Relaxed structures from a DFT study of the reaction O-AlMe2* + N2H4 → O-AlMe(NHNH2)* + CH4 (co-reactant's ligand exchange; following O-H* + AlMe3 → O-AlMe2* + CH4; the grafted Al is bonded to one O and one OH of the surface) on α-cristobalite SiO2(101) with 4.9 single silanols per nm²

They can include metastable forms and reference structures, such as a clean host or a free molecule. Learned potentials proposed many of the starting structures, and made any amorphous part.

A slab (AlCH21N2O64Si32), relaxed in r2SCAN+rVV10 with the first 40 atoms held:
121
Lattice="12.8567 0 0 -2.0524 12.6918 0 0 0 25" pbc="T T F"
H 7.08 2.814 6
H 3.353 5.987 6
H -0.375 9.16 6
H 8.755 12.333 6
H 1.73 0.184 6.474
H 10.859 3.357 6.474
H 7.132 6.53 6.474
H 3.405 9.703 6.474
O 5.86 1.102 7.332
O 2.133 4.275 7.332
O 11.262 7.448 7.332
O 7.535 10.621 7.332
Si 6.589 2.542 7.355
Si 2.862 5.715 7.355
Si -0.866 8.888 7.355
Si 8.264 12.061 7.355
Si 2.254 0.294 7.843
O 9.266 0.518 7.774
Si 11.383 3.467 7.843
O 5.539 3.691 7.774
Si 7.656 6.64 7.843
O 1.812 6.864 7.774
Si 3.929 9.813 7.843
O 10.942 10.037 7.774
O 0 2.816 7.898
O 9.129 5.989 7.898
O 5.402 9.162 7.898
O 1.675 12.335 7.898
Si 5.232 0.017 8.345
O 2.383 1.84 8.29
Si 1.505 3.19 8.345
O 11.512 5.013 8.29
Si 10.634 6.363 8.345
O 7.785 8.186 8.29
Si 6.907 9.536 8.345
O 4.058 11.358 8.29
O 7.806 2.577 8.414
O 4.078 5.75 8.414
O 0.351 8.923 8.414
O 9.48 12.096 8.414
Si 1.644 8.064 8.844
Si 9.104 1.716 8.858
O 10.407 2.672 8.865
Si 5.381 4.897 8.85
O 6.682 5.852 8.864
O 2.954 9.011 8.867
Si 10.782 11.238 8.854
O -0.777 12.198 8.862
O 5.233 0.661 9.815
O 1.555 3.817 9.834
O 10.663 7.001 9.823
O 6.915 10.185 9.829
O 1.383 7.459 10.317
O 10.612 10.653 10.348
O 8.913 1.141 10.36
O 5.215 4.366 10.369
Si 4.56 0.385 11.25
O 0.12 2.129 11.232
O 9.258 5.297 11.24
O 1.716 11.668 11.239
Si 0.901 3.546 11.279
Si 10.016 6.733 11.269
O 5.448 8.582 11.261
Si 6.287 9.985 11.303
O 3.586 1.627 11.596
O -0.129 4.744 11.617
O 8.981 7.912 11.628
O 5.328 11.203 11.721
Si 1.916 7.657 11.826
Si 9.419 1.309 11.889
Si 5.678 4.573 11.904
Si -1.748 10.836 11.882
O 3.39 6.998 11.95
O 10.905 0.726 12.096
O -0.288 10.202 12.128
O 7.15 3.968 12.179
O 2.088 9.212 12.197
O 5.74 0.386 12.341
O 9.494 2.875 12.296
O 5.766 6.14 12.334
Si 4.882 7.493 12.301
O -1.625 12.402 12.266
Si 12.451 1.085 12.36
O 2.036 3.551 12.435
Si 8.717 4.285 12.386
O 11.187 6.747 12.384
O 7.465 9.897 12.407
Si 1.26 10.601 12.391
Si -0.358 5.879 12.749
Si 3.388 2.724 12.777
O 4.644 3.756 12.835
O 0.918 6.871 12.832
Si 8.792 9.05 12.776
O 10.044 10.071 12.822
O 8.426 0.506 12.884
Si 4.99 12.315 12.924
O 4.936 8.298 13.738
O -0.205 1.769 13.831
H 4.71 10.151 13.822
O 1.592 11.193 13.831
O 8.948 4.972 13.85
O 4.51 11.083 14.058
H 0.675 1.661 14.213
O 3.18 2.022 14.215
H 9.868 5.01 14.151
O -0.712 5.164 14.172
H 8.612 7.389 14.25
O 8.616 8.352 14.227
H 6.652 1.738 14.27
H -0.358 4.278 14.31
H 3.928 1.454 14.539
N 6.648 0.777 14.608
H 4.858 7.806 14.558
Al 2.878 11.356 14.98
N 5.37 0.475 15.229
H 7.414 0.687 15.273
H 5.364 0.88 16.159
H 2.7 9.12 16.188
C 2.789 10.163 16.511
H 1.907 10.358 17.129
H 3.662 10.228 17.167

A slab (AlCH21N2O64Si32), relaxed in r2SCAN+rVV10 with the first 40 atoms held:
121
Lattice="12.8567 0 0 -2.0524 12.6918 0 0 0 25" pbc="T T F"
H 7.08 2.814 6
H 3.353 5.987 6
H -0.375 9.16 6
H 8.755 12.333 6
H 1.73 0.184 6.474
H 10.859 3.357 6.474
H 7.132 6.53 6.474
H 3.405 9.703 6.474
O 5.86 1.102 7.332
O 2.133 4.275 7.332
O 11.262 7.448 7.332
O 7.535 10.621 7.332
Si 6.589 2.542 7.355
Si 2.862 5.715 7.355
Si -0.866 8.888 7.355
Si 8.264 12.061 7.355
Si 2.254 0.294 7.843
O 9.266 0.518 7.774
Si 11.383 3.467 7.843
O 5.539 3.691 7.774
Si 7.656 6.64 7.843
O 1.812 6.864 7.774
Si 3.929 9.813 7.843
O 10.942 10.037 7.774
O 0 2.816 7.898
O 9.129 5.989 7.898
O 5.402 9.162 7.898
O 1.675 12.335 7.898
Si 5.232 0.017 8.345
O 2.383 1.84 8.29
Si 1.505 3.19 8.345
O 11.512 5.013 8.29
Si 10.634 6.363 8.345
O 7.785 8.186 8.29
Si 6.907 9.536 8.345
O 4.058 11.358 8.29
O 7.806 2.577 8.414
O 4.078 5.75 8.414
O 0.351 8.923 8.414
O 9.48 12.096 8.414
Si 10.774 11.236 8.836
Si 9.108 1.721 8.851
O 10.408 2.678 8.862
Si 5.375 4.889 8.863
O 6.68 5.844 8.863
Si 1.651 8.072 8.861
O 2.959 9.016 8.862
O -0.779 12.189 8.869
O 5.301 0.629 9.831
O 1.518 3.819 9.833
O 10.659 7.004 9.824
O 6.929 10.17 9.826
O 10.511 10.605 10.3
O 8.951 1.151 10.354
O 5.172 4.332 10.367
O 1.447 7.586 10.39
O 9.154 5.369 11.223
O 1.701 11.702 11.214
Si 4.588 0.4 11.256
O 0.02 2.222 11.29
Si 0.872 3.607 11.291
Si 9.969 6.766 11.256
O 5.498 8.512 11.278
Si 6.258 9.943 11.272
O 3.607 1.654 11.505
O -0.104 4.849 11.629
O 8.972 7.993 11.589
O 5.244 11.156 11.582
Si 11.028 10.834 11.803
Si 9.375 1.392 11.898
Si 5.608 4.517 11.92
Si 1.904 7.819 11.932
O -0.367 10.213 12.024
O -1.707 12.411 12.132
O 10.839 0.775 12.217
O 7.102 3.945 12.153
O 3.366 7.186 12.158
O 9.495 2.963 12.253
O 5.694 6.084 12.315
O 5.702 0.347 12.434
Si 12.404 1.108 12.358
O 2.016 3.55 12.424
Si 8.645 4.331 12.369
O 11.114 6.768 12.398
Si 4.922 7.496 12.412
O 2.003 9.368 12.391
O 7.43 9.975 12.391
Si 1.132 10.742 12.399
Si 8.737 9.1 12.745
O 8.292 0.639 12.818
Si 3.338 2.649 12.767
Si -0.382 5.975 12.759
O 10.009 10.112 12.846
Si 5.033 12.253 12.767
O 4.586 3.695 12.864
O 0.85 7.009 12.86
O 8.883 5.037 13.824
O 1.113 11.53 13.787
O -0.101 1.577 13.891
O 5.109 8.184 13.876
H 0.844 1.767 14.043
O 3.013 1.777 14.059
H 9.779 4.964 14.178
O -0.726 5.289 14.198
H 8.682 7.443 14.248
H 6.011 8.275 14.207
O 8.444 8.376 14.173
O 5.01 11.53 14.208
H 4.581 10.672 14.282
H -0.763 11.249 14.481
H -0.097 4.663 14.564
H -1.965 12.384 14.7
Al 3.334 0.234 14.895
N -1.287 11.78 15.191
H 5.725 0.86 15.616
H -1.783 11.117 15.789
N -0.283 12.527 15.89
C 4.866 0.373 16.08
H 1.29 0.479 16.505
H 3.158 12.099 16.456
H 4.594 0.975 16.954
